Relaxed surfaces of NbHTe2 (P63/mmc)

Miller indices refer to the conventional cell with roughly a = 3.6 Å, c = 14.8 Å. A slab's termination, or an adsorbate's site, needn't be the most stable one. Unless it was free, the lattice is the bulk crystal's, which may come from another functional.

A (0001) slab (2 H, 2 Nb and 4 Te atoms), relaxed in r2SCAN+rVV10:
8
Lattice="3.5919 0 0 -1.796 3.1107 0 0 0 26.1552" pbc="T T F"
Te 1.796 1.037 7.398
Nb 0 0 9.33
H 0 2.074 9.329
Te 1.796 1.037 11.263
Te 0 2.074 14.893
Nb 0 0 16.825
H 1.796 1.037 16.826
Te 0 2.074 18.757

A (1 0 -1 14) slab (22 H, 22 Nb and 44 Te atoms), relaxed in r2SCAN+rVV10:
88
Lattice="3.5919 0 0 0 46.0639 0 0 0 30.2647" pbc="T T F"
Te 0 2.346 8.344
Te 1.796 44.739 8.469
Te 0 18.944 9.152
Te 0 41.69 9.349
Nb 1.796 0.91 10.033
H 0 0.05 10.225
Te 1.796 16.001 10.239
Te 1.796 38.636 10.228
H 0 21.501 10.301
Nb 1.796 20.468 10.677
Nb 0 44.196 10.682
H 1.796 43.259 10.92
Te 0 2.942 10.981
Te 0 35.623 11.189
Te 0 13.074 11.289
H 1.796 18.645 11.336
Nb 1.796 41.183 11.482
Nb 0 17.618 11.702
H 0 40.19 11.769
Te 1.796 32.647 12.22
Te 1.796 10.145 12.326
H 0 15.675 12.408
Nb 0 38.201 12.382
Te 1.796 45.684 12.411
H 1.796 37.208 12.698
Nb 1.796 14.7 12.76
Te 0 20.273 12.821
Te 0 42.69 13.071
Te 0 29.709 13.258
Te 0 7.208 13.357
Nb 1.796 35.242 13.353
H 1.796 12.742 13.46
H 0 34.257 13.697
Nb 0 11.767 13.805
Te 1.796 17.31 13.86
Te 1.796 39.755 13.923
Te 1.796 26.77 14.291
Te 1.796 4.276 14.393
Nb 0 32.306 14.391
H 0 9.807 14.495
H 1.796 31.331 14.736
Nb 1.796 8.83 14.838
Te 0 14.373 14.934
Te 0 36.825 14.859
Te 0 23.829 15.331
Te 0 1.377 15.406
Nb 1.796 29.372 15.427
H 1.796 6.871 15.528
H 0 28.395 15.77
Nb 0 5.896 15.874
Te 1.796 33.926 15.872
Te 1.796 11.432 15.973
Te 1.796 44.51 16.341
Te 1.796 20.892 16.405
Nb 0 26.435 16.46
H 0 3.944 16.568
H 1.796 25.46 16.805
Nb 1.796 2.96 16.912
Te 0 30.994 16.908
Te 0 8.493 17.006
Te 0 41.575 17.194
Te 0 17.929 17.444
Nb 1.796 23.502 17.505
H 1.796 0.994 17.566
Nb 0 0.001 17.883
H 0 22.526 17.857
Te 1.796 28.057 17.939
Te 1.796 38.582 17.853
Te 1.796 5.555 18.045
H 0 44.075 18.496
Nb 0 20.584 18.563
Nb 1.796 43.082 18.783
H 1.796 19.557 18.929
Te 0 25.128 18.976
Te 0 2.578 19.076
Te 0 35.259 19.284
H 1.796 41.007 19.345
Nb 1.796 17.734 19.588
Nb 0 40.07 19.583
H 0 16.701 19.964
Te 1.796 22.201 20.026
H 0 38.152 20.039
Te 1.796 45.63 20.037
Nb 1.796 37.292 20.231
Te 0 42.575 20.916
Te 0 19.258 21.113
Te 1.796 39.527 21.796
Te 0 35.856 21.921

A (10-15) slab (10 H, 10 Nb and 20 Te atoms), relaxed in r2SCAN+rVV10:
40
Lattice="3.5919 0 0 1.796 21.6156 0 0 0 26.5653" pbc="T T F"
Te 1.8 15.872 7.509
H 1.8 18.672 7.669
Te 3.589 5.913 8.137
Nb 3.596 17.84 8.389
Te 3.596 13.515 9.573
H 3.596 16.373 9.657
Te 1.793 2.761 9.929
Te 3.589 7.7 10.237
Nb 1.793 5.47 10.289
Nb 1.8 15.547 10.365
Te 1.8 18.423 10.462
H 3.589 4.788 10.866
Te 1.799 11.168 11.605
H 1.8 13.99 11.716
Te 3.588 0.465 12.03
Nb 3.589 3.285 12.147
Nb 3.595 13.207 12.391
Te 3.596 16.031 12.493
H 1.793 2.544 12.778
Te 1.793 5.379 13.012
Te 3.595 8.755 13.553
H 3.595 11.589 13.788
Te 3.588 19.718 14.073
Nb 1.792 0.926 14.174
Nb 1.799 10.849 14.418
Te 1.8 13.668 14.535
H 3.588 0.144 14.85
Te 3.589 2.966 14.96
H 1.799 9.346 15.699
Te 1.792 17.326 16.103
Nb 1.792 20.202 16.201
Te 1.799 6.434 16.328
Nb 3.595 8.664 16.276
Te 3.595 11.372 16.636
H 3.588 19.377 16.908
Te 1.792 0.619 16.992
Nb 3.588 17.909 18.176
Te 1.799 8.22 18.428
H 1.792 17.077 18.896
Te 1.792 19.877 19.056

A (10-18) slab (14 H, 14 Nb and 28 Te atoms), relaxed in r2SCAN+rVV10:
56
Lattice="3.5919 0 0 0 29.0622 0 0 0 28.8049" pbc="T T F"
Te 0 4.943 7.432
Te 1.796 1.371 8.477
Te 0 15.007 9.028
Nb 1.796 3.937 9.402
H 0 17.734 9.686
H 0 3.158 9.809
Te 0 6.131 9.86
Te 0 27.733 10.118
Nb 1.796 16.786 10.242
Te 1.796 12.321 10.637
Nb 0 1.429 10.753
H 1.796 0.587 11.233
H 1.796 15.118 11.231
Te 1.796 25.025 11.692
Nb 0 14.18 11.78
Te 1.796 3.322 12.033
Te 0 9.631 12.205
Nb 1.796 27.789 12.313
Te 0 16.994 12.387
H 0 12.398 12.827
H 0 26.894 12.84
Te 0 22.332 13.26
Nb 1.796 11.501 13.351
Te 0 0.591 13.452
Te 1.796 6.943 13.765
Nb 0 25.1 13.884
Te 1.796 14.271 13.963
H 1.796 9.706 14.398
H 1.796 24.208 14.407
Te 1.796 19.643 14.842
Nb 0 8.814 14.921
Te 1.796 26.971 15.04
Te 0 4.261 15.353
Te 0 11.582 15.545
Nb 1.796 22.413 15.454
H 0 7.021 15.965
H 0 21.516 15.977
Te 0 16.92 16.418
Nb 1.796 6.125 16.492
Te 0 24.283 16.6
Te 1.796 1.53 16.771
Nb 0 19.735 17.025
Te 1.796 8.889 17.113
H 1.796 4.265 17.571
H 1.796 18.796 17.574
Nb 0 3.423 18.051
Te 1.796 21.593 18.168
Nb 1.796 17.128 18.563
Te 0 6.181 18.687
Te 0 27.783 18.945
H 0 1.694 18.995
H 0 16.181 19.119
Nb 1.796 0.915 19.403
Te 0 18.907 19.777
Te 1.796 3.481 20.328
Te 0 28.971 21.372

A (10-19) slab (16 H, 16 Nb and 32 Te atoms), relaxed in r2SCAN+rVV10:
64
Lattice="3.5919 0 0 1.796 31.7664 0 0 0 28.7248" pbc="T T F"
Te 1.796 17.95 7.695
Te 3.592 3.663 7.92
H 1.796 20.63 8.487
Te 1.796 0.072 8.809
Nb 3.592 19.677 8.989
Te 3.592 15.175 9.168
Nb 1.796 2.59 9.859
H 3.592 17.95 9.892
H 3.592 1.793 10.225
Te 1.796 29.054 10.304
Te 3.592 4.77 10.387
Nb 1.796 16.979 10.399
Te 1.796 12.414 10.622
Nb 3.592 0.012 11.09
Te 1.796 19.762 11.142
H 1.796 15.156 11.357
H 3.592 30.908 11.52
Nb 3.592 14.237 11.843
Te 3.592 26.262 11.762
Te 3.592 9.664 12.081
Te 1.796 1.836 12.449
Nb 3.592 28.994 12.497
Te 3.592 16.975 12.58
H 3.592 12.399 12.819
H 1.796 28.077 12.981
Te 1.796 23.509 13.221
Nb 1.796 11.488 13.304
Te 1.796 6.917 13.542
Te 1.796 30.788 13.739
Te 1.796 14.225 14.035
Nb 1.796 26.246 13.96
H 1.796 9.652 14.279
H 3.592 25.335 14.445
Te 3.592 20.762 14.69
Nb 3.592 8.741 14.765
Te 3.592 4.199 14.985
Te 3.592 28.07 15.183
Nb 3.592 23.499 15.421
Te 3.592 11.478 15.503
H 3.592 6.91 15.743
H 1.796 22.588 15.906
Te 1.796 18.012 16.144
Nb 1.796 5.993 16.228
Te 1.796 1.384 16.276
Te 1.796 25.323 16.643
Nb 1.796 20.75 16.882
Te 1.796 8.725 16.963
H 1.796 4.079 17.205
H 3.592 19.831 17.368
Nb 3.592 3.209 17.635
Te 3.592 15.225 17.583
Te 3.592 22.573 18.103
Nb 3.592 18.008 18.326
Te 1.796 30.217 18.338
Te 3.592 5.933 18.421
H 3.592 1.428 18.5
H 1.796 17.037 18.832
Nb 1.796 0.63 18.866
Te 1.796 19.811 19.556
Nb 1.796 15.31 19.736
Te 1.796 3.148 19.916
H 3.592 14.357 20.238
Te 1.796 31.324 20.805
Te 3.592 17.037 21.029

A (10-19) slab (16 H, 16 Nb and 32 Te atoms), relaxed in r2SCAN+rVV10:
64
Lattice="3.5919 0 0 1.796 31.7664 0 0 0 28.7248" pbc="T T F"
Te 1.796 17.853 7.723
Te 3.592 3.764 7.901
H 1.796 20.545 8.504
Te 1.796 0.162 8.762
Nb 3.592 19.575 9.021
Te 3.592 15.09 9.208
Nb 1.796 2.674 9.83
H 3.592 17.861 9.927
H 3.592 1.87 10.19
Te 1.796 29.128 10.244
Te 3.592 4.848 10.378
Nb 1.796 16.896 10.433
Te 1.796 12.331 10.668
Nb 3.592 0.085 11.039
Te 1.796 19.682 11.171
H 1.796 15.074 11.396
H 3.592 30.978 11.467
Te 3.592 26.329 11.705
Nb 3.592 14.156 11.884
Te 3.592 9.585 12.135
Te 1.796 1.898 12.416
Nb 3.592 29.063 12.437
Te 3.592 16.896 12.614
H 3.592 12.321 12.866
H 1.796 28.145 12.923
Te 1.796 23.578 13.172
Nb 1.796 11.411 13.353
Te 1.796 6.846 13.6
Te 1.796 30.852 13.684
Nb 1.796 26.318 13.903
Te 1.796 14.151 14.076
H 1.796 9.579 14.334
H 3.592 25.408 14.391
Te 3.592 20.836 14.649
Nb 3.592 8.669 14.821
Te 3.592 4.135 15.04
Te 3.592 28.141 15.125
Nb 3.592 23.576 15.372
Te 3.592 11.409 15.553
H 3.592 6.842 15.802
H 1.796 22.666 15.859
Te 1.796 18.09 16.111
Te 1.796 1.323 16.308
Nb 1.796 5.924 16.288
Te 1.796 25.402 16.59
Nb 1.796 20.831 16.84
Te 1.796 8.657 17.02
H 1.796 4.009 17.258
H 3.592 19.912 17.329
Te 3.592 15.305 17.553
Nb 3.592 3.136 17.685
Te 3.592 22.656 18.056
Nb 3.592 18.091 18.292
Te 1.796 30.139 18.347
H 3.592 1.35 18.535
Te 3.592 5.858 18.481
H 1.796 17.126 18.798
Nb 1.796 0.547 18.895
Te 1.796 19.897 19.517
Nb 1.796 15.412 19.704
Te 1.796 3.059 19.963
H 3.592 14.442 20.221
Te 1.796 31.223 20.824
Te 3.592 17.134 21.002

A (10-13) slab (8 H, 8 Nb and 16 Te atoms), relaxed in r2SCAN+rVV10:
32
Lattice="3.5919 0 0 1.796 17.6752 0 0 0 25.7874" pbc="T T F"
H 3.592 2.573 7.362
Te 1.797 17.477 7.792
Nb 1.797 1.911 8.238
Te 1.797 9.644 8.161
H 1.797 0.748 9.789
Te 1.798 11.857 9.81
Te 3.593 2.924 10.141
Te 3.592 15.62 10.321
Nb 3.593 9.695 10.359
Te 3.593 6.972 10.59
Nb 3.592 0.095 10.656
H 1.797 9.154 11.072
H 1.796 16.492 12.361
Te 1.796 1.009 12.636
Nb 1.796 7.952 12.647
Te 1.795 13.669 12.746
Te 3.593 10.185 13.041
Nb 3.591 15.902 13.14
Te 1.796 5.17 13.152
H 3.592 7.361 13.426
H 3.591 14.7 14.716
Nb 3.592 6.084 15.131
Te 1.795 16.882 15.197
Nb 1.795 14.159 15.428
Te 1.796 8.234 15.467
Te 3.591 3.254 15.646
H 1.795 5.43 15.998
Te 3.59 11.997 15.977
Nb 1.795 4.267 17.549
Te 3.591 14.21 17.627
Te 3.591 6.377 17.995
H 3.591 3.605 18.425

A (20-23) slab (16 H, 16 Nb and 32 Te atoms), relaxed in r2SCAN+rVV10:
64
Lattice="3.5919 0 0 1.796 31.4386 0 0 0 27.8996" pbc="T T F"
Te 3.591 25.571 7.296
H 3.592 2.833 7.379
Te 3.591 28.105 8.279
Nb 1.796 2.53 8.438
Te 3.592 0.402 8.773
Te 3.592 9.087 8.763
H 1.796 18.194 8.927
Nb 1.795 26.181 9.42
Te 3.592 11.655 9.649
Te 3.592 4.161 9.854
Nb 3.592 17.853 9.975
Te 1.796 15.711 10.235
H 3.591 25.871 10.246
H 1.796 2.005 10.303
Te 1.795 23.65 10.445
Nb 1.796 9.778 10.861
Nb 3.592 1.703 11.347
Te 1.796 19.435 11.445
H 3.592 9.504 11.696
H 3.592 17.265 11.82
Te 1.795 27.47 11.796
Te 3.591 31.008 11.77
Te 1.796 7.292 11.978
Nb 3.591 25.216 12.105
Nb 1.796 16.929 12.85
Te 1.796 3.244 12.889
H 1.796 24.899 13.03
Te 1.796 11.163 13.186
Te 3.592 14.783 13.207
H 3.591 1.086 13.387
Te 3.592 22.73 13.461
Nb 3.592 8.919 13.579
Nb 1.796 0.799 14.321
Te 3.592 18.427 14.438
H 1.796 8.632 14.513
Te 3.591 26.373 14.693
Te 1.795 29.993 14.713
H 1.796 16.257 14.87
Te 3.592 6.473 15.011
Nb 1.796 24.227 15.05
Nb 3.592 15.94 15.794
Te 3.591 2.426 15.922
Te 3.592 10.148 16.129
Te 1.796 13.686 16.104
H 3.592 23.891 16.079
H 1.795 0.214 16.203
Te 1.796 21.721 16.454
Nb 1.796 8.014 16.553
Nb 1.795 31.378 17.038
Te 1.796 17.507 17.455
H 3.592 7.712 17.597
H 3.592 15.285 17.653
Te 1.796 25.445 17.664
Nb 3.592 23.303 17.925
Te 1.796 5.556 18.046
Te 3.591 29.501 18.251
Nb 1.796 14.975 18.479
H 1.796 22.962 18.972
Te 1.795 0.631 19.137
Te 1.796 9.316 19.127
Nb 3.592 7.188 19.462
Te 3.592 13.051 19.621
H 1.796 6.884 20.521
Te 3.592 15.585 20.604

A (10-11) slab (8 H, 8 Nb and 16 Te atoms), relaxed in r2SCAN+rVV10:
32
Lattice="3.5919 0 0 1.796 15.3298 0 0 0 27.4715" pbc="T T F"
H 3.592 3.092 7.364
Te 3.592 9.507 8.207
Nb 1.796 2.89 8.448
Te 3.592 12.153 8.832
Te 3.592 0.802 8.984
Te 3.592 4.651 9.702
Nb 1.796 10.408 10.225
H 1.796 2.547 10.355
H 3.592 10.215 11.083
Nb 3.592 2.345 11.42
Te 1.796 8.036 11.57
Te 1.796 0.261 12.044
Te 1.796 12.007 12.409
Te 1.796 4.031 12.806
Nb 3.592 9.809 13.01
H 3.592 1.931 13.505
H 1.796 9.612 13.967
Nb 1.796 1.733 14.462
Te 3.592 7.512 14.666
Te 1.796 14.866 15.062
Te 3.592 11.282 15.427
Te 3.592 3.506 15.902
Nb 1.796 9.197 16.052
H 1.796 1.328 16.389
H 3.592 8.996 17.117
Nb 3.592 1.135 17.246
Te 1.796 6.892 17.77
Te 1.796 10.74 18.488
Te 3.592 14.719 18.639
Nb 3.592 8.653 19.023
Te 1.796 2.036 19.264
H 1.796 8.45 20.107

A (10-12) slab (8 H, 8 Nb and 16 Te atoms), relaxed in r2SCAN+rVV10:
32
Lattice="3.5919 0 0 0 16.249 0 0 0 26.7983" pbc="T T F"
Te 0 8.916 7.174
H 1.796 1.441 8.213
Te 0 11.345 8.39
Nb 0 1.011 9.227
Nb 1.796 9.322 9.346
Te 1.796 15.105 9.303
Te 1.796 6.709 10.143
H 0 8.939 10.141
Te 1.796 2.459 10.829
H 0 0.267 11.016
Te 1.796 10.395 11.825
Nb 0 8.123 11.936
Nb 1.796 16.092 12.014
Te 0 13.925 12.183
H 1.796 7.726 12.828
Te 0 5.527 13.071
Te 0 1.194 13.727
H 1.796 15.244 13.97
Te 0 9.044 14.615
Nb 1.796 6.878 14.784
Nb 0 14.847 14.862
Te 1.796 12.575 14.973
H 0 6.454 15.783
Te 1.796 4.262 15.969
Te 1.796 0.012 16.655
H 0 14.031 16.657
Te 1.796 7.865 17.495
Nb 1.796 13.648 17.452
Nb 0 5.71 17.571
Te 0 11.625 18.408
H 1.796 5.28 18.586
Te 0 14.054 19.624
